Relaxed point defects in NbAg3Se4 (P-43m)

Each is one defect in a periodic cell, named by the atoms that it adds and removes. Nearby atoms may have rearranged, and its site needn't be the most stable one. Unless it was free, the lattice is the bulk crystal's, which may come from another functional.

One Ag vacancy (Ag23Nb8Se32), relaxed in r2SCAN+rVV10:
63
Lattice="12.2538 0 0 0 12.2538 0 12.2538 12.2538 12.2538" pbc="T T T"
Nb 0.056 0 0
Nb 6.071 0 0
Ag 9.19 0 0
Nb 0.001 6.127 0
Ag 3.063 6.127 0
Nb 6.126 6.127 0
Ag 9.19 6.127 0
Ag 12.317 3.029 0.086
Ag 6.064 9.225 0.086
Se 1.58 1.341 1.341
Se 4.547 10.913 1.341
Se 7.517 1.432 1.432
Se 4.698 4.683 1.42
Se 10.827 4.692 1.436
Se 1.429 7.571 1.42
Se 7.554 7.562 1.436
Se 10.863 10.822 1.432
Ag 6.064 12.168 3.029
Ag 12.317 12.34 3.029
Ag 6.121 6.118 3.06
Ag 12.26 6.136 3.06
Se 7.561 4.693 4.693
Se 13.687 4.693 4.693
Se 4.693 7.561 4.693
Se 10.82 7.561 4.693
Se 7.554 10.818 4.692
Se 13.683 10.833 4.683
Se 4.698 13.674 4.683
Se 10.827 13.69 4.692
Ag 9.19 6.127 6.127
Nb 12.255 6.127 6.127
Ag 15.317 6.127 6.127
Nb 18.379 6.127 6.127
Ag 12.26 9.194 6.118
Ag 18.375 9.194 6.136
Nb 6.126 12.254 6.127
Ag 9.19 12.254 6.127
Nb 12.255 12.254 6.127
Ag 15.317 12.254 6.127
Ag 6.121 15.313 6.118
Ag 12.26 15.313 6.136
Se 7.561 7.561 7.561
Se 13.687 7.561 7.561
Se 10.827 10.818 7.562
Se 16.951 10.833 7.571
Se 13.683 13.674 7.571
Se 19.808 13.69 7.562
Se 10.82 16.947 7.561
Se 16.947 16.947 7.561
Ag 12.317 12.168 9.225
Ag 18.318 12.34 9.225
Ag 12.26 18.372 9.194
Ag 18.375 18.39 9.194
Se 19.771 10.822 10.822
Se 10.863 13.686 10.822
Se 13.683 16.937 10.833
Se 19.808 16.946 10.818
Se 10.827 19.815 10.818
Se 16.951 19.825 10.833
Se 13.834 10.913 10.913
Se 16.8 13.595 10.913
Ag 18.318 15.283 12.168
Ag 12.317 21.479 12.168
